Relaxed structures: YOI on BiTeI

In the stack, the two sheets are strained by up to about 3% to share a cell.

The stack (Bi11I35O24Te11Y24), relaxed in r2SCAN+rVV10:
105
Lattice="11.6417 0 0 0.4074 15.6858 0 0 0 27.5821" pbc="T T F"
Te 4.959 0.973 7.013
Te 0.766 2.397 7.012
Te 8.208 3.826 7.012
Te 4.013 5.248 7.011
Te 11.459 6.676 7.01
Te 7.258 8.105 7.009
Te 3.061 9.528 7.01
Te 10.508 10.959 7.008
Te 6.309 12.384 7.009
Te 2.116 13.807 7.012
Te 9.564 15.238 7.011
Bi 0.001 0 8.713
Bi 7.445 1.422 8.714
Bi 3.248 2.852 8.718
Bi 10.695 4.275 8.711
Bi 6.496 5.7 8.71
Bi 2.302 7.13 8.711
Bi 9.748 8.551 8.703
Bi 5.551 9.98 8.71
Bi 1.356 11.408 8.708
Bi 8.802 12.831 8.707
Bi 4.606 14.259 8.715
I 2.484 0.451 10.803
I 9.934 1.877 10.783
I 5.743 3.313 10.794
I 1.548 4.723 10.789
I 8.999 6.159 10.759
I 4.795 7.591 10.783
I 0.594 8.993 10.764
I 8.032 10.444 10.753
I 3.836 11.862 10.789
I 11.273 13.278 10.773
I 7.081 14.721 10.784
I 0.363 2.135 14.57
I 4.237 2.127 14.577
I 8.115 2.13 14.574
I 4.337 6.041 14.58
I 8.209 6.049 14.607
I 0.452 6.064 14.576
I 0.565 9.991 14.6
I 4.448 9.968 14.572
I 8.332 9.962 14.612
I 0.68 13.904 14.594
I 4.552 13.897 14.57
I 8.44 13.886 14.579
Y 2.251 0.171 16.488
Y 6.13 0.171 16.487
Y 10.012 0.171 16.488
Y 2.353 4.091 16.487
Y 6.232 4.091 16.49
Y 10.113 4.091 16.489
Y 2.454 8.013 16.489
Y 6.334 8.013 16.493
Y 10.215 8.013 16.494
Y 2.556 11.936 16.49
Y 6.436 11.936 16.49
Y 10.318 11.936 16.494
O 0.31 0.172 17.593
O 4.191 0.17 17.593
O 8.071 0.171 17.591
O 2.301 2.131 17.58
O 6.181 2.13 17.58
O 10.062 2.13 17.579
O 0.412 4.092 17.591
O 4.292 4.091 17.594
O 8.173 4.09 17.594
O 2.402 6.052 17.579
O 6.281 6.051 17.583
O 10.164 6.051 17.582
O 0.515 8.013 17.594
O 4.393 8.013 17.593
O 8.274 8.012 17.598
O 2.506 9.974 17.58
O 6.384 9.974 17.582
O 10.267 9.974 17.585
O 0.617 11.936 17.597
O 4.496 11.935 17.592
O 8.376 11.936 17.595
O 2.608 13.896 17.581
O 6.487 13.896 17.579
O 10.368 13.897 17.582
Y 0.361 2.131 18.682
Y 4.241 2.131 18.683
Y 8.122 2.13 18.682
Y 0.463 6.052 18.683
Y 4.343 6.052 18.683
Y 8.223 6.052 18.683
Y 0.565 9.974 18.684
Y 4.445 9.974 18.683
Y 8.325 9.974 18.684
Y 0.667 13.897 18.683
Y 4.547 13.896 18.683
Y 8.427 13.896 18.683
I 2.25 0.17 20.592
I 6.131 0.17 20.592
I 10.011 0.17 20.592
I 2.352 4.091 20.592
I 6.233 4.091 20.592
I 10.114 4.091 20.592
I 2.454 8.013 20.592
I 6.334 8.013 20.593
I 10.215 8.013 20.593
I 2.556 11.934 20.592
I 6.436 11.934 20.592
I 10.317 11.935 20.593
